Relaxed structures: amorphous C50H50 at 2.050 g/cm³

A learned potential made each cell by melting and quenching, and DFT then relaxed it at 0 K.

A cell of the glass, at a fixed density (76 C and 76 H atoms), relaxed in r2SCAN+rVV10:
152
Lattice="9.2889 0 0 0 9.2889 0 0 0 9.2889" pbc="T T T"
H 4.014 3.105 0.087
C 8.453 7.685 0.087
C 8.929 9.1 0.13
H 1.547 4.801 0.18
C 5.368 8.267 0.206
C 1.696 7.047 0.295
H 5.678 3.641 0.378
C 2.618 4.743 0.384
H 8.865 5.266 0.412
H 6.194 5.703 0.454
H 4.698 7.46 0.473
H 2.434 2.653 0.646
C 0.406 7.133 0.627
H 6.646 0.475 0.652
H 2.068 0.84 0.934
H 3.765 1.232 0.857
H 8.602 3.456 0.916
H 7.696 7.574 0.864
C 8.149 2.494 1
H 3.279 8.892 1.088
C 5.917 9.114 1.113
H 6.192 1.854 1.281
C 3.039 0.621 1.362
C 5.935 3.8 1.427
C 6.31 5.282 1.448
C 8.911 0.183 1.56
H 0.793 1.963 1.699
C 6.844 2.594 1.714
H 0.379 4.626 1.701
C 2.123 6.757 1.703
C 9.062 1.64 1.838
H 4.44 2.439 1.779
C 2.765 5.393 1.754
H 7.324 5.468 1.759
H 7.933 9.182 1.932
H 3.809 5.591 1.961
H 5.665 5.864 2.098
C 0.676 7.151 2.095
H 2.808 7.483 2.1
C 4.745 3.364 2.223
H 3.9 3.995 2.245
H 4.339 7.612 2.301
H 1.572 9.013 2.271
H 2.388 4.76 2.548
C 0.589 8.628 2.453
C 5.686 9.201 2.487
H 2.196 2.781 2.719
C 0.033 4.806 2.706
C 3.223 0.923 2.833
H 8.111 6.568 2.771
H 4.187 1.393 2.877
H 8.386 4.286 2.87
C 9.16 6.272 2.995
C 7.079 2.025 3.125
C 4.707 8.25 3.096
H 5.02 3.162 3.246
C 8.6 1.856 3.262
C 6.435 0.689 3.396
H 1.288 1.482 3.42
C 2.247 1.93 3.401
H 0.765 4.351 3.369
H 6.321 4.404 3.433
H 9.021 2.76 3.677
C 3.505 9.03 3.719
H 2.007 6.244 3.814
H 2.661 8.355 3.792
C 0.192 8.877 3.839
H 6.759 2.685 3.919
C 5.456 7.364 4.026
C 8.89 0.73 4.157
C 5.155 5.968 4.217
C 6.276 4.994 4.331
C 3.941 5.438 4.323
H 7.215 5.518 4.325
H 3.937 4.363 4.377
C 6.849 0.009 4.543
H 4.644 2.137 4.48
C 9.155 6.528 4.46
C 6.523 7.916 4.627
H 2.683 3.474 4.74
C 2.667 6.078 4.652
C 2.568 2.413 4.813
C 0.114 7.885 4.942
C 3.81 0.309 5.096
H 2.883 7.057 5.069
C 3.88 1.808 5.173
H 7.118 7.285 5.24
C 8.062 0.51 5.339
H 5.948 3.047 5.251
C 9.012 5.474 5.296
H 1.137 7.769 5.341
C 0.714 4.466 5.408
H 4.773 9.243 5.419
C 6.149 4.073 5.53
H 1.007 1.206 5.559
C 0.359 3.177 5.738
C 2.007 5.196 5.707
C 1.445 2.15 5.849
H 3.049 9.241 5.785
H 4.216 2.152 6.137
C 8.284 2.913 6.072
H 5.276 4.375 6.098
H 2.781 4.562 6.1
C 8.652 8.623 6.122
C 7.706 1.641 6.206
H 7.281 6.124 6.162
H 4.71 7.941 6.205
C 7.383 4.06 6.417
C 8.056 5.421 6.408
H 1.761 5.84 6.555
H 2.525 7.629 6.635
H 1.334 9.252 6.629
H 5.958 6.111 6.784
C 6.716 1.161 7.048
H 4.15 0.775 7.05
C 7.609 8.14 7.065
C 0.467 8.877 7.144
H 3.416 3.453 7.21
C 4.561 7.689 7.24
C 1.875 1.998 7.329
C 5.072 6.32 7.335
C 6.634 9.043 7.343
H 2.54 1.151 7.387
H 5.335 2.76 7.435
H 7.018 3.869 7.424
C 3.095 7.8 7.548
H 0.736 7.872 7.452
H 0.406 6.142 7.571
H 1.84 4.035 7.655
C 8.64 5.893 7.702
C 2.553 3.232 7.829
C 5.716 1.85 7.89
H 9.192 2.406 7.902
H 2.83 8.796 7.878
C 4.663 0.783 7.984
C 4.473 5.359 8.027
H 4.913 4.378 8.095
C 7.865 7.106 8.11
C 5.361 8.704 8.077
C 0.712 1.775 8.263
C 0.208 0.395 8.352
H 6.876 6.758 8.415
H 9.218 4.028 8.502
C 2.648 6.839 8.553
H 3.932 0.943 8.744
C 3.264 5.659 8.715
C 8.567 4.855 8.751
H 6.124 2.119 8.86
H 7.558 4.483 8.879
H 0.959 2.169 9.233
H 8.007 2.109 9.284
C 2.961 3.333 9.288

A cell of the glass, at a fixed density (76 C and 76 H atoms), relaxed in r2SCAN+rVV10:
152
Lattice="9.2889 0 0 0 9.2889 0 0 0 9.2889" pbc="T T T"
C 7.529 8.334 0.044
C 3.004 5.231 0.102
H 1.31 0.37 0.225
C 0.562 5.517 0.264
H 2.967 8.989 0.252
C 4.193 1.605 0.37
C 3.22 2.69 0.364
C 3.927 0.114 0.49
C 7.29 5.027 0.627
H 7.113 6.089 0.644
H 4.811 6.216 0.642
C 0.046 3.351 0.735
C 1.685 4.935 0.671
C 8.902 8.435 0.677
H 7.131 2.41 0.886
C 8.73 4.762 0.888
C 6.23 8.229 0.852
H 9.229 7.454 0.977
H 8.821 2.543 1.215
C 3.972 5.795 1.196
H 6.004 7.242 1.206
H 4.995 4.007 1.255
C 2.347 2.574 1.377
H 6.716 4.614 1.445
H 2.715 7.544 1.43
C 1.347 3.655 1.473
H 8.174 0.837 1.659
C 4.051 0.899 1.714
H 6.283 8.849 1.737
H 5.721 2.743 1.845
C 8.89 0.059 1.86
H 0.546 0.572 1.931
C 6.683 2.272 1.853
H 8.864 5.005 1.945
H 2.04 0.5 2.04
H 6.507 1.216 1.983
H 3.504 3.997 2.046
C 4.393 4.581 1.95
H 7.824 6.752 2.03
H 0.685 6.665 2.052
C 3.331 6.903 2.061
C 2.701 1.343 2.242
H 4.838 0.695 2.425
H 4.128 7.551 2.441
H 8.106 3.678 2.466
H 1.081 3.902 2.514
H 6.254 6.437 2.719
C 7.584 2.84 2.863
C 7.258 6.767 2.948
C 1.003 6.738 3.069
H 8.346 2.141 3.166
H 6.048 4.677 3.239
H 2.489 5.301 3.163
C 2.457 6.39 3.214
C 8.581 8.794 3.208
H 2.739 3.521 3.304
C 4.976 4.591 3.305
H 7.96 4.85 3.431
C 7.287 8.162 3.427
H 0.616 1.47 3.578
C 2.724 1.506 3.749
H 5.25 2.53 3.667
H 7.043 3.18 3.722
C 0.295 7.814 3.843
H 8.586 0.349 3.878
H 4.615 5.432 3.869
C 7.923 5.819 3.892
H 6.678 1.392 3.969
C 3.198 2.913 4.078
C 4.667 3.326 4.09
C 0.021 6.314 4.108
H 5.221 6.949 4.098
H 3.356 0.712 4.158
C 6.369 8.643 4.25
H 5.07 0.881 4.379
C 1.325 1.435 4.404
H 9.104 3.696 4.356
C 6.126 0.749 4.622
C 2.882 6.731 4.655
H 8.412 1.597 4.784
H 3.895 6.466 4.842
H 6.253 5.04 4.903
C 5.555 7.609 4.88
H 2.739 7.791 4.865
H 7.3 2.837 5.134
C 0.721 8.321 5.133
C 1.247 2.685 5.213
C 2.38 3.333 5.244
C 7.113 5.639 5.152
C 1.01 0.316 5.363
C 9.278 3.363 5.395
C 2.117 5.718 5.384
C 0.648 5.892 5.432
H 4.696 8 5.398
C 8.176 2.347 5.518
C 4.901 3.456 5.537
C 2.784 4.612 5.739
C 6.541 6.882 5.775
H 7.382 7.559 5.912
C 6.203 1.196 6.073
C 9.232 4.703 6.148
C 0.596 7.256 6.198
H 3.216 0.921 6.259
C 5.354 2.375 6.324
C 4.113 4.315 6.294
C 7.756 4.908 6.307
H 7.278 3.947 6.354
C 7.594 1.586 6.641
H 8.934 7.326 6.72
H 7.912 8.798 6.683
H 4.601 9.237 6.708
C 1.243 0.524 6.777
H 6.155 8.507 6.756
C 5.632 0.123 6.929
H 1.37 7.358 6.945
H 5.27 5.707 6.955
C 2.661 0.504 7.092
H 0.42 4.631 7.122
C 6.111 6.378 7.114
C 8.157 0.36 7.316
H 2.992 8.76 7.267
H 7.359 2.276 7.446
C 4.816 2.504 7.551
C 4.031 3.683 7.634
C 7.275 5.55 7.562
H 2.123 5.988 7.627
C 0.292 0.253 7.666
H 3.83 6.324 7.736
H 5.831 7.121 7.836
H 2.904 1.094 7.963
H 8.867 2.886 7.954
H 8.074 6.167 7.967
H 1.207 3.456 8.177
C 5.859 0.447 8.348
C 2.912 6.256 8.306
H 7.241 3.576 8.387
C 7.344 0.311 8.577
C 0.403 2.896 8.643
H 5.757 4.476 8.573
C 6.837 4.557 8.597
H 7.551 7.531 8.606
H 4.752 7.905 8.624
C 5.311 1.796 8.717
H 0.783 1.898 8.723
H 2.717 7.226 8.745
H 1.338 8.12 8.746
C 3.412 3.885 8.832
H 0.5 6.336 8.86
C 0.675 8.951 8.981
H 6.085 2.434 9.101
H 7.712 1.141 9.178
C 5.138 8.721 9.224

A cell of the glass, at a fixed density (76 C and 76 H atoms), relaxed in r2SCAN+rVV10:
152
Lattice="9.2889 0 0 0 9.2889 0 0 0 9.2889" pbc="T T T"
C 1.44 8.378 0.04
C 8.223 0.16 0.178
H 7.229 0.535 0.173
H 4.463 6.139 0.225
H 4.754 4 0.261
H 2.63 5.432 0.41
H 2.812 6.879 0.456
C 7.991 3.504 0.609
C 0.493 5.436 0.567
C 4.834 1.923 0.68
C 2.228 3.529 0.925
C 5.567 8.977 0.925
C 1.85 4.98 1
C 4.74 3.324 1.102
C 8.531 8.549 1.135
H 3.617 7.985 1.242
H 1.963 1.478 1.252
H 1.394 2.977 1.3
H 6.171 7.057 1.28
C 0.638 8.08 1.26
H 9.282 5.852 1.423
C 5.397 1.009 1.466
H 7.866 1.65 1.602
C 8.24 2.634 1.806
C 3.446 3.478 1.834
H 5.771 5.727 1.809
C 6.081 7.975 1.832
C 7.223 3.718 1.883
H 1.997 0.003 2
H 2 5.333 2.017
C 1.923 1.03 2.227
C 5.728 3.692 2.197
H 3.49 4.491 2.188
H 7.881 6.223 2.232
C 3.666 7.724 2.27
C 7.522 8.257 2.256
H 7.686 4.543 2.393
C 1.095 7.557 2.471
C 5.508 5.108 2.642
H 9.204 0.526 2.698
H 3.863 0.583 2.702
H 0.713 3.419 2.777
C 4.95 7.763 2.803
C 5.789 1.364 2.855
H 6.85 1.444 2.927
C 9.286 2.616 2.873
H 4.509 5.375 2.949
C 7.969 7.039 2.946
C 0.65 1.262 2.987
H 0.494 5.095 3.027
C 2.484 7.545 3.009
H 7.548 9.083 2.964
C 3.124 1.265 3.062
C 3.63 2.68 3.142
C 5.225 2.697 3.305
H 5.497 0.566 3.524
H 6.163 5.353 3.468
C 0.064 7.096 3.483
H 7.288 6.798 3.743
H 8.768 2.815 3.8
H 2.609 4.4 3.838
C 0.314 5.665 3.931
H 2.863 0.887 4.043
H 0.857 1.041 4.034
H 7.793 4.477 3.961
H 7.9 1.134 4.108
C 2.801 3.394 4.21
C 5.082 7.76 4.158
H 1.823 2.926 4.283
H 0.07 7.78 4.345
C 2.681 7.606 4.408
H 1.232 5.597 4.487
C 5.742 3.167 4.627
H 4.575 4.948 4.638
H 6.036 7.904 4.635
C 8.473 4.931 4.657
H 4.222 1.185 4.919
C 3.948 7.793 4.948
H 6.526 0.638 5.026
C 7.408 1.276 5.056
H 1.837 7.613 5.084
C 6.87 2.679 5.233
H 8.967 4.1 5.15
C 4.812 4.147 5.342
H 2.709 5.526 5.28
H 7.017 6.385 5.348
H 7.633 8.119 5.346
H 1.879 1.18 5.379
H 9.284 0.389 5.552
H 0.215 2.582 5.604
C 3.366 3.585 5.61
C 7.701 5.639 5.748
H 0.345 6.43 5.86
C 4.323 1.348 5.976
C 8.349 0.607 6.077
H 5.235 1.894 6.144
C 2.629 4.825 6.111
H 1.568 4.628 6.241
C 4.306 8.149 6.306
C 7.75 8.552 6.341
C 1.889 1.54 6.405
C 3.242 2.295 6.513
C 7.182 3.286 6.478
C 5.356 4.846 6.539
C 8.804 6.282 6.541
C 0.596 2.321 6.589
H 1.662 8.718 6.553
C 4.544 0.101 6.7
C 6.816 4.723 6.666
H 6.742 8.691 6.705
H 4.519 7.344 6.962
H 0.734 3.26 7.096
C 1.901 0.253 7.234
C 8.723 1.515 7.245
C 8.588 7.62 7.17
H 0.277 8.046 7.24
C 3.171 5.603 7.262
H 9.172 5.554 7.255
H 1.392 6.59 7.311
H 2.899 0.003 7.493
C 7.69 2.565 7.501
C 4.587 5.442 7.491
H 6.259 7.301 7.45
H 7.077 5.028 7.663
H 6.023 0.993 7.768
C 2.361 6.566 7.757
H 4.376 3.338 7.936
C 5.094 0.45 8.015
C 3.593 2.595 7.983
H 1.96 3.941 8.175
H 8.254 7.556 8.189
H 9.22 4.071 8.326
C 1.114 0.084 8.467
C 6.001 7.304 8.494
C 9.178 0.874 8.594
H 1.652 2.3 8.615
H 6.332 3.588 8.637
C 4.161 1.425 8.748
C 2.357 3.106 8.736
C 5.206 6.021 8.729
H 3.476 8.088 8.732
C 7.155 2.908 8.823
H 8.054 5.242 8.835
C 2.574 7.492 8.898
C 5.439 8.629 8.925
H 6.939 7.174 9.024
H 3.329 0.818 9.134
H 5.925 5.306 9.127
H 0.114 1.763 9.211
H 6.659 2.034 9.212
C 8.803 4.543 9.211
H 0.591 6.272 9.17

A cell of the glass, at a fixed density (76 C and 76 H atoms), relaxed in r2SCAN+rVV10:
152
Lattice="9.2889 0 0 0 9.2889 0 0 0 9.2889" pbc="T T T"
H 3.781 7.613 0.05
H 2.242 8.895 0.014
H 4.563 5.672 0.077
H 1.271 7.374 0.125
C 2.674 0.555 0.305
C 2.426 4.765 0.482
C 8.052 6.841 0.468
H 6.245 2.408 0.576
H 9.009 8.799 0.597
C 1.554 2.635 0.777
C 6.615 7.162 0.767
H 5.579 0.568 0.875
H 8.644 1.685 0.918
C 0.959 4.875 0.874
C 1.67 1.34 1.008
H 7.338 4.455 0.973
H 2.659 6.939 1.039
H 4.574 3.321 1.149
C 1.618 7.196 1.122
C 4.866 9.067 1.098
H 6.731 8.152 1.193
H 7.438 0.549 1.4
C 3.583 0.384 1.488
C 6.7 2.512 1.561
H 8.996 3.312 1.636
C 0.748 3.563 1.581
C 7.862 1.521 1.652
C 0.801 6.077 1.702
H 3.767 1.409 1.825
C 3.243 4.868 1.755
C 8.701 6.526 1.786
C 6.889 4.019 1.87
H 3.587 5.896 1.856
C 5.979 6.408 1.876
H 5.242 8.514 1.946
C 4.463 4.034 1.969
C 1.534 8.301 2.086
C 1.335 0.512 2.178
H 5.996 2.066 2.24
C 5.632 4.931 2.164
H 8.748 7.447 2.317
H 8.113 5.856 2.398
C 2.688 9.06 2.517
H 1.145 3.593 2.585
H 2.559 4.727 2.57
H 7.605 4.149 2.67
H 1.125 5.861 2.717
H 7.825 8.306 2.782
H 4.788 2.203 2.98
H 1.054 7.915 2.967
C 8.383 1.455 3.086
C 5.901 6.785 3.177
C 0.507 0.892 3.337
C 4.558 3.192 3.329
H 2.641 6.5 3.268
H 8.287 2.453 3.472
H 8.976 3.877 3.553
H 4.192 8.153 3.554
H 4.66 0.967 3.747
C 5.328 5.564 3.659
C 7.628 8.459 3.828
C 3.315 8.746 3.832
H 0.292 9.221 3.772
C 7.495 0.611 3.937
C 3.2 3.016 3.864
H 2.525 3.848 3.911
C 2.762 1.815 4.193
H 9.27 6.986 4.199
C 6.445 7.635 4.24
C 2.789 6.46 4.334
C 3.795 0.745 4.363
C 5.693 3.467 4.37
H 0.953 4.637 4.418
C 6.218 4.741 4.449
C 1.327 1.537 4.491
C 0.137 3.929 4.526
C 4.117 5.779 4.62
H 1.474 8.041 4.593
H 1.99 5.832 4.728
C 8.554 7.598 4.748
C 6.704 1.153 4.823
C 2.527 7.883 4.78
H 5.688 8.201 4.773
C 7.372 5.315 4.911
H 3.922 4.809 5.047
C 0.521 2.609 5.135
C 6.274 2.449 5.193
C 7.353 6.764 5.207
H 1.335 0.759 5.254
H 8.868 2.115 5.36
H 4.614 6.311 5.442
C 8.42 4.453 5.497
H 9.07 8.131 5.548
C 4.307 0.72 5.785
H 2.162 4.467 5.817
C 5.708 1.17 5.853
H 7.885 3.598 5.871
H 0.929 2.833 6.104
H 3.068 3.034 6.187
H 0.481 5.846 6.233
H 8.164 0.249 6.285
H 3.739 1.483 6.307
H 4.731 7.942 6.291
C 2.68 8.249 6.252
H 2.024 9.097 6.413
C 2.665 3.945 6.614
C 4.053 8.739 6.583
C 6.344 2.247 6.694
C 9.072 5.109 6.657
H 6.135 6.155 6.691
C 7.064 6.724 6.746
H 2.619 6.185 6.838
H 5.59 4.191 6.895
H 3.514 4.542 6.939
H 0.921 1.445 6.98
H 6.072 8.492 6.968
H 1.142 7.074 7.179
C 2.226 7.143 7.153
C 8.265 0.589 7.31
H 8.348 2.739 7.301
H 4.458 2.958 7.367
C 5.492 3.234 7.4
C 8.075 5.896 7.4
C 7.611 1.954 7.465
H 4.573 5.916 7.632
C 6.651 7.879 7.626
C 0.413 0.794 7.67
H 2.851 1.468 7.689
C 1.767 3.783 7.746
C 0.56 4.406 7.742
H 0.974 9.168 7.751
H 5.328 0.418 7.892
C 4.369 9.21 8.003
H 2.568 7.314 8.16
C 7.611 8.854 8.258
H 5.78 3.351 8.438
C 3.474 1.041 8.466
H 7.373 2.063 8.521
H 5.972 5.203 8.466
C 5.189 5.943 8.529
H 0.122 7.856 8.467
H 0.453 1.284 8.631
C 8.353 5.82 8.745
H 4.152 1.799 8.829
C 5.779 7.302 8.791
H 6.973 0.161 8.915
H 3.37 3.096 8.929
C 0.115 4.932 8.955
C 2.369 3.441 9.071
H 2.699 5.531 9.053
C 8.605 8.137 9.123
C 4.641 8.239 9.133

A cell of the glass, at a fixed density (76 C and 76 H atoms), relaxed in r2SCAN+rVV10:
152
Lattice="9.2889 0 0 0 9.2889 0 0 0 9.2889" pbc="T T T"
H 2.168 2.056 0.018
H 7.024 5.016 0.04
C 5.095 4.041 0.151
C 6.451 8.511 0.262
C 6.736 1.638 0.416
C 6.566 4.123 0.428
H 8.731 5.397 0.352
H 2.941 6.977 0.372
H 1.993 0.073 0.634
H 8.886 0.175 0.557
C 4.368 5.213 0.747
H 7.384 8.178 0.729
C 2.013 4.682 0.793
H 6.154 6.339 0.771
H 1.574 5.659 0.927
C 5.395 1.722 0.963
C 4.711 2.877 0.95
H 7.404 1.363 1.237
H 0.335 2.266 1.159
H 1.311 3.973 1.192
C 5.349 8.62 1.239
C 4.768 0.584 1.439
H 8.593 4.245 1.371
C 5.309 6.182 1.425
H 0.005 7.034 1.448
H 6.644 4.139 1.507
H 1.698 7.44 1.49
C 3.549 3.068 1.643
C 3.267 4.558 1.592
C 4.78 7.503 1.786
C 3.54 0.714 2.094
C 0.811 7.406 2.087
H 9.226 0.943 2.23
C 0.238 1.991 2.205
C 2.895 1.978 2.173
H 7.574 6.032 2.199
H 5.711 5.716 2.303
H 7.698 8.298 2.333
C 8.69 4.256 2.441
H 0.559 8.426 2.356
H 7.47 2.504 2.623
H 0.452 4.401 2.613
C 3.728 7.633 2.687
C 3.129 8.872 2.833
C 1.621 2.11 2.925
C 8.46 2.853 2.898
H 1.273 5.537 2.851
C 3.47 4.983 3.04
C 7.947 5.438 3.034
H 4.521 4.746 3.198
C 0.948 6.472 3.268
H 6.367 7.674 3.26
C 7.262 8.279 3.329
H 6.181 4.255 3.412
H 5.05 1.108 3.6
C 3.369 6.487 3.574
C 7.029 0.377 3.815
C 1.703 3.314 3.78
C 8.873 6.318 3.847
C 1.569 1.02 3.94
C 6.77 5.035 3.908
C 2.189 9.14 3.864
C 6.04 1.27 3.986
C 2.719 4.161 3.994
H 6.113 5.899 4.05
C 8.313 7.667 4.25
H 9.127 8.386 4.227
H 7.929 0.631 4.325
H 4.162 6.477 4.325
C 2.045 6.733 4.338
C 8.64 2.695 4.386
H 8.796 1.655 4.546
H 3.41 2.027 4.705
H 5.41 8.043 4.685
H 0.943 1.16 4.791
C 0.641 3.362 4.796
H 0.39 4.416 4.811
H 9.019 5.771 4.758
C 1.896 8.132 4.853
C 6.148 2.321 4.997
H 4.577 0.22 5.179
C 7.492 3.051 5.308
C 7.118 4.511 5.27
H 3.758 7.994 5.256
C 2.974 4.585 5.405
C 4.708 8.465 5.389
H 4.049 4.799 5.459
C 2.163 5.831 5.591
C 3.638 2.226 5.742
H 6.962 6.938 5.676
C 7.817 7.601 5.671
H 7.893 5.086 5.76
C 5.114 2.558 5.865
H 6.227 4.625 5.877
H 7.431 8.573 5.899
H 1.222 5.522 6.019
C 1.446 8.551 6.043
H 7.181 0.919 6.127
H 1.538 0.326 6.221
H 8.93 0.827 6.205
C 1.156 3.162 6.178
H 9.255 6.23 6.15
H 3.426 1.309 6.292
C 2.681 3.384 6.336
H 5.633 6.206 6.321
H 2.626 6.474 6.325
C 8.044 1.184 6.732
C 8.02 2.711 6.736
C 8.803 7.049 6.688
C 5.106 8.22 6.79
H 4.054 6.374 6.969
H 6.098 8.588 6.971
C 0.172 3.331 7.088
C 5.058 6.75 7.064
C 0.766 7.827 7.138
C 5.471 2.857 7.284
H 1.394 6.995 7.422
H 4.433 8.774 7.439
H 4.649 4.777 7.493
H 7.293 5.815 7.528
C 6.929 3.192 7.64
H 6.976 4.27 7.561
H 7.867 8.631 7.586
H 2.05 1.516 7.667
H 5.226 1.894 7.734
C 3.036 3.431 7.869
C 8.18 6.333 7.86
H 2.966 7.28 7.931
C 7.918 0.348 7.961
C 4.557 3.828 7.998
H 5.418 6.456 8.044
H 5.835 0.601 8.134
H 2.267 5.388 8.056
C 0.551 4.106 8.317
C 2.701 2.02 8.367
C 0.83 8.696 8.364
H 3.568 1.38 8.518
C 2.064 4.429 8.535
H 7.843 7.057 8.594
C 9.155 5.49 8.651
C 9.126 0.394 8.807
C 6.692 0.482 8.778
H 0.273 1.394 8.791
H 0.682 6.182 8.824
H 6.195 7.738 8.841
C 3.009 7.743 8.9
H 3.976 8.193 9.021
C 7.208 2.932 9.1
C 1.93 8.682 9.089
H 0.333 3.491 9.182
H 3.909 5.737 9.216
H 8.268 2.949 9.253

A cell of the glass, at a fixed density (76 C and 76 H atoms), relaxed in r2SCAN+rVV10:
152
Lattice="9.2889 0 0 0 9.2889 0 0 0 9.2889" pbc="T T T"
C 5.292 4.112 0.012
H 1.93 3.541 0.146
C 4.625 1.886 0.221
C 3.422 5.672 0.242
C 6.471 7.287 0.176
C 1.211 4.329 0.308
H 3.167 7.773 0.299
C 8.728 2.553 0.365
C 3.996 7.091 0.432
H 0.909 8.166 0.431
H 8.025 5.189 0.522
C 0.785 9.247 0.514
C 6.473 3.405 0.622
H 1.442 6.473 0.584
C 2.097 0.572 0.754
C 5.949 2.051 0.813
C 1.99 5.558 0.82
C 4.345 4.71 0.947
H 4.523 9.266 0.892
C 8.189 1.353 1.126
C 6.781 1.123 1.217
C 0.086 3.734 1.153
H 6.43 0.11 1.329
C 8.903 0.225 1.305
C 3.633 2.322 1.305
C 8.329 4.766 1.481
C 6.668 7.022 1.46
H 4.29 7.239 1.464
C 2.593 1.457 1.712
C 3.594 3.64 1.693
H 4.884 5.322 1.655
C 7.033 4.059 1.914
C 8.049 7.086 1.966
H 0.481 3.358 2.076
H 1.719 7.957 2.083
H 6.344 4.835 2.206
C 8.835 6.014 2.176
H 5.863 6.969 2.172
C 2.138 5.506 2.322
C 8.41 8.506 2.263
C 2.577 4.101 2.596
H 2.956 6.174 2.569
H 7.509 8.964 2.608
H 0.797 1.564 2.776
C 1.863 1.791 2.922
C 0.883 6.159 2.913
H 3.939 7.53 2.939
C 1.287 7.635 3.029
H 6.563 1.137 3.134
H 8.227 2.714 3.079
H 5.261 2.25 3.201
C 7.239 3.183 3.156
H 4.86 5.334 3.158
C 1.913 3.199 3.335
C 0.077 8.464 3.392
C 6.278 2.084 3.534
H 5.275 9.156 3.459
H 0.359 0.188 3.664
H 6.213 6.316 3.74
H 2.146 1.148 3.762
H 6.74 8.002 3.774
H 3.811 0.594 3.935
H 0.711 5.79 3.926
C 5.356 5.722 4.04
C 3.775 7.735 3.993
C 2.264 7.945 4.142
H 7.431 0.254 4.209
H 7.86 4.941 4.232
H 2.197 9.027 4.207
C 4.49 9.078 4.206
H 4.233 3.254 4.285
H 2.747 5.316 4.344
C 7.222 4.063 4.371
H 8.479 6.848 4.419
H 0.155 2.926 4.456
H 6.305 1.989 4.614
C 1.145 3.362 4.571
C 8.661 7.915 4.596
C 7.28 8.52 4.561
C 4.357 6.554 4.791
H 1.009 4.383 4.883
C 5.87 4.562 4.854
H 2.771 2.069 5.156
H 7.652 3.475 5.173
C 4.71 3.634 5.181
C 3.233 5.645 5.25
C 1.634 7.502 5.394
C 5.095 0.077 5.577
H 1.143 0.609 5.588
H 8.318 1.685 5.568
C 1.933 2.582 5.64
H 4.907 6.964 5.634
H 5.152 1.163 5.676
H 9.107 5.477 5.719
C 0.374 7.866 5.693
C 6.44 8.753 5.703
H 5.042 2.788 5.781
H 6.138 4.969 5.809
H 7.004 6.462 5.755
C 3.7 4.409 5.996
H 1.379 5.594 6.01
C 2.179 6.318 6.073
C 1.084 1.475 6.244
C 8.925 1.828 6.464
C 2.604 3.522 6.617
H 8.194 4.301 6.603
C 8.556 5.312 6.631
H 3.93 7.884 6.591
C 7.441 6.289 6.727
H 3.343 0.187 6.753
H 8.851 2.857 6.788
H 5.015 5.785 6.817
C 4.258 8.894 6.77
C 6.943 8.665 6.911
H 1.845 4.163 7.066
C 9.261 7.963 7.072
H 1.519 1.142 7.184
H 8.466 1.224 7.239
H 3.471 1.743 7.221
C 4.395 4.984 7.209
H 6.257 3.895 7.348
C 7.852 7.6 7.333
H 0.067 9.014 7.329
H 6.675 5.883 7.383
H 6.177 1.243 7.478
H 9.229 5.404 7.477
C 2.401 6.42 7.535
C 3.191 2.674 7.718
H 0.631 7.475 7.762
H 2.578 7.465 7.842
C 6.335 0.238 7.882
C 5.315 4.034 7.856
H 5.166 6.85 7.935
H 1.47 6.185 8.04
H 7.243 2.516 8.116
C 3.395 5.561 8.089
H 2.455 9.086 8.137
C 4.993 8.937 8.158
H 2.401 2.374 8.396
C 4.482 2.941 8.44
H 7.917 4.098 8.428
H 0.783 4.537 8.618
H 0.55 0.287 8.79
H 6.946 0.329 8.755
C 7.782 7.439 8.791
C 5.155 7.494 8.795
C 7.597 3.175 8.894
C 2.881 0.259 9.007
H 0.212 2.185 8.969
H 8.438 6.604 9.046
C 4.286 0.438 9.201
H 8.248 8.307 9.23
